Relaxed crystal structures

V3Tc2 (P4/mmm), relaxed in r2SCAN:
{"group": "P4/mmm", "cell": {"a": 2.998, "c": 15.022}, "sites": [["V", "1a", 0, 0, 0], ["V", "1d", 0.5, 0.5, 0.5], ["V", "2g", 0, 0, 0.2004], ["V", "2g", 0, 0, 0.3998], ["Tc", "2h", 0.5, 0.5, 0.1002], ["Tc", "2h", 0.5, 0.5, 0.3009]]}

Re3Tc (P63/mmc), relaxed in r2SCAN:
{"group": "P6_3/mmc", "cell": {"a": 5.505, "c": 4.445}, "sites": [["Tc", "2c", "1/3", "2/3", 0.25], ["Re", "6h", 0.8337, 0.6674, 0.25]]}

Re3Tc (P63/mmc), relaxed in LDA:
{"group": "P6_3/mmc", "cell": {"a": 5.462, "c": 4.396}, "sites": [["Tc", "2c", "1/3", "2/3", 0.25], ["Re", "6h", 0.8336, 0.6672, 0.25]]}

Re2TcB (Cmcm), relaxed in r2SCAN:
{"group": "Cmcm", "cell": {"a": 2.9, "b": 9.312, "c": 7.241}, "sites": [["Re", "8f", 0, 0.1339, 0.0633], ["Tc", "4c", 0, 0.4244, 0.25], ["B", "4c", 0, 0.7453, 0.25]]}

Re3Tc (Pm-3m), relaxed in LDA:
{"group": "Pm-3m", "cell": {"a": 3.848}, "sites": [["Tc", "1a", 0, 0, 0], ["Re", "3c", 0, 0.5, 0.5]]}

Re4Tc (R-3m), relaxed in r2SCAN:
{"group": "R-3m", "cell": {"a": 2.755, "c": 33.363}, "sites": [["Tc", "3a", 0, 0, 0], ["Re", "6c", 0, 0, 0.1336], ["Re", "6c", 0, 0, 0.3993]]}

Re4Tc (P63/mmc), relaxed in r2SCAN:
{"group": "P6_3/mmc", "cell": {"a": 2.758, "c": 22.206}, "sites": [["Tc", "2b", 0, 0, 0.25], ["Re", "4f", "1/3", "2/3", 0.1504], ["Re", "4f", "2/3", "1/3", 0.0506]]}

Re (R-3m), relaxed in r2SCAN:
{"group": "R-3m", "cell": {"a": 2.76, "c": 33.427}, "sites": [["Re", "3a", 0, 0, 0], ["Re", "6c", 0, 0, 0.1336], ["Re", "6c", 0, 0, 0.3996]]}

Re4Tc (R-3m), relaxed in r2SCAN:
{"group": "R-3m", "cell": {"a": 2.751, "c": 67.047}, "sites": [["Tc", "3a", 0, 0, 0], ["Tc", "3b", 0, 0, 0.5], ["Re", "6c", 0, 0, 0.1001], ["Re", "6c", 0, 0, 0.1998], ["Re", "6c", 0, 0, 0.2666], ["Re", "6c", 0, 0, 0.3667]]}

Re7Tc2 (R-3m), relaxed in r2SCAN:
{"group": "R-3m", "cell": {"a": 2.751, "c": 60.199}, "sites": [["Re", "3a", 0, 0, 0], ["Re", "6c", 0, 0, 0.3706], ["Tc", "6c", 0, 0, 0.2593], ["Re", "6c", 0, 0, 0.4441], ["Re", "6c", 0, 0, 0.1479]]}

Re4Tc (Cmcm), relaxed in r2SCAN:
{"group": "Cmcm", "cell": {"a": 2.753, "b": 23.842, "c": 4.45}, "sites": [["Tc", "4c", 0, 0.8663, 0.25], ["Re", "4c", 0, 0.0669, 0.25], ["Re", "4c", 0, 0.2669, 0.25], ["Re", "4c", 0, 0.4667, 0.25], ["Re", "4c", 0, 0.6665, 0.25]]}
